Relaxed surfaces of BaHg2As2O8 (R-3)

Miller indices refer to the conventional cell with roughly a = 5.4 Å, c = 22.1 Å. A slab's termination, or an adsorbate's site, needn't be the most stable one. Unless it was free, the lattice is the bulk crystal's, which may come from another functional.

A (0001) slab (4 As, 2 Ba, 4 Hg and 16 O atoms), relaxed in r2SCAN:
26
Lattice="5.4396 0 0 -2.7198 4.7109 0 0 0 28.7925" pbc="T T F"
Hg 0 0 8.335
O 3.267 0.068 8.494
O 1.145 1.847 8.494
O 3.747 2.795 8.494
As 2.72 1.57 9.082
O 2.72 1.57 10.758
Ba 0 3.141 10.768
O 0 0 10.88
As 0 0 12.548
O -0.531 1.528 13.101
O 1.662 3.487 13.101
O -1.131 4.407 13.101
Hg 2.72 1.57 13.673
Hg 0 3.141 15.119
O 3.851 0.304 15.691
O 1.057 1.224 15.691
O 3.251 3.183 15.691
As 0 0 16.244
O 0 0 17.912
Ba 2.72 1.57 18.025
O 0 3.141 18.034
As 0 3.141 19.711
O -1.027 1.916 20.299
O 1.574 2.863 20.299
O -0.547 4.643 20.299
Hg 0 0 20.457

A (11-20) slab (8 As, 4 Ba, 8 Hg and 32 O atoms), relaxed in r2SCAN with the first 22 atoms held:
52
Lattice="7.8378 0 0 -3.7753 8.6323 0 0 0 26.2224" pbc="T T F"
O -0.439 6.715 11.213
As 5.635 0.75 11.751
O 7.16 1.418 11.751
Hg 2.033 2.603 11.751
Ba -1.888 4.316 11.751
Hg 2.03 6.029 11.751
O -3.098 7.215 11.751
As -1.572 7.882 11.751
O 4.501 1.917 12.29
O 1.828 8.029 12.801
O 3.342 4.567 12.883
O -1.167 8.381 13.34
O 0.347 4.919 13.421
O 1.449 2.399 13.933
Ba 0 0 14.471
Hg 3.917 1.713 14.471
O -1.21 2.899 14.471
As 0.316 3.566 14.471
As 3.747 5.066 14.471
O 5.273 5.734 14.471
Hg 0.145 6.919 14.471
O 2.614 6.233 15.009
O -0.673 3.781 7.783
Hg -0.993 5.759 7.762
O -1.314 7.72 7.771
O 2.057 4.185 7.871
O 4.361 5.7 8.062
O 1.007 1.7 8.174
As 0.736 3.254 8.586
As 3.192 4.956 8.967
Hg 0.12 8.409 8.966
Ba 4.152 8.241 9.141
O 2.265 6.243 9.617
O 5.451 0.426 10.074
O 3.713 3.881 10.132
O 0.626 3.669 10.226
O 2.207 0.597 10.711
O 3.743 3.719 15.512
O 5.324 0.647 15.997
O 2.237 0.435 16.091
O 0.5 3.891 16.149
O -0.09 6.705 16.606
Ba -1.977 4.707 17.082
Hg 2.055 4.54 17.257
As -1.018 7.993 17.255
As 5.214 1.062 17.637
O 4.943 2.616 18.048
O -2.186 7.248 18.16
O 3.894 0.131 18.351
O 6.624 0.535 18.439
O 3.489 5.229 18.452
Hg 3.168 7.19 18.461

A (01-12) slab (6 As, 3 Ba, 6 Hg and 24 O atoms), relaxed in r2SCAN with the first 13 atoms held:
39
Lattice="5.4396 0 0 0 7.8378 0 0 0 28.2668" pbc="T T F"
O 2.182 7.399 12.216
Hg 0 0.145 12.42
O 2.72 4.74 12.716
As 2.72 6.266 13.383
O 3.77 1.828 13.53
O 4.308 6.67 13.882
Ba 0 4.063 14.133
O 1.131 1.455 14.384
O 1.67 6.297 14.737
As 2.72 1.859 14.884
O 2.72 3.385 15.551
Hg 0 0.142 15.847
O 3.258 0.726 16.051
O 4.338 1.418 7.882
Hg 2.491 2.21 8.43
O 4.582 6.519 8.408
As 4.967 0.204 8.923
O 1.095 3.673 9.129
O 1.189 0.385 9.16
Ba 2.556 5.914 9.925
O 3.887 3.426 10.125
O 4.196 0.393 10.49
As 0.073 3.698 10.506
O 0.172 5.201 11.219
Hg 2.757 1.992 11.52
O 0.603 2.518 11.652
O 4.837 5.607 16.615
Hg 2.683 6.133 16.747
O 5.267 2.924 17.047
As 5.367 4.427 17.76
O 1.244 7.732 17.777
O 1.552 4.699 18.141
Ba 2.883 2.211 18.342
O 4.345 4.452 19.138
O 4.25 7.74 19.107
As 0.473 0.083 19.344
Hg 2.948 5.915 19.837
O 0.858 1.606 19.859
O 1.102 6.707 20.385

A (01-15) slab (8 As, 4 Ba, 8 Hg and 32 O atoms), relaxed in r2SCAN with the first 20 atoms held:
52
Lattice="5.4396 0 0 2.7198 10.6402 0 0 0 28.2537" pbc="T T F"
O 4.901 7.515 12.138
As 5.44 1.37 12.329
Ba 2.72 3.688 12.537
Hg 5.44 10.049 12.513
Hg 2.72 7.966 12.562
As 5.44 6.006 12.745
O 3.258 10.501 12.936
O 1.588 6.173 13.366
O 5.44 2.493 13.558
O 4.39 5.485 13.995
O 6.49 9.054 14.259
O 2.72 1.406 14.696
O 3.851 8.366 14.888
O 2.182 4.039 15.318
As 5.44 8.534 15.509
Ba 5.44 0.212 15.717
Hg 5.44 4.49 15.741
Hg 2.72 6.573 15.692
As 2.72 2.53 15.924
O 5.978 7.024 16.115
O 1.812 3.509 7.768
O 4.298 4.875 8.098
O 2.589 7.987 8.466
O 4.927 0.185 8.777
As 2.978 4.183 8.825
Hg 5.685 2.695 8.886
Ba 5.622 6.836 9.337
As 2.745 9.349 9.402
Hg 2.761 0.715 9.565
O 3.642 2.722 9.589
O 4.43 9.505 9.806
O 2.267 5.085 10.033
O 7.239 8.989 10.815
O 1.031 1.873 11.081
O 5.317 4.928 11.49
O 3.827 1.17 11.799
O 4.333 2.73 16.455
O 5.562 9.612 16.764
O 1.689 2.027 17.173
O 3.64 5.55 17.438
O 3.173 9.454 18.221
O 6.449 5.034 18.447
O 4.517 1.178 18.665
Hg 5.398 3.184 18.689
As 2.695 5.191 18.852
Ba 5.257 7.704 18.917
Hg 2.475 1.204 19.368
As 7.902 10.357 19.429
O 3.232 3.714 19.476
O 2.851 6.553 19.788
O 6.581 9.665 20.155
O 0.908 0.391 20.486
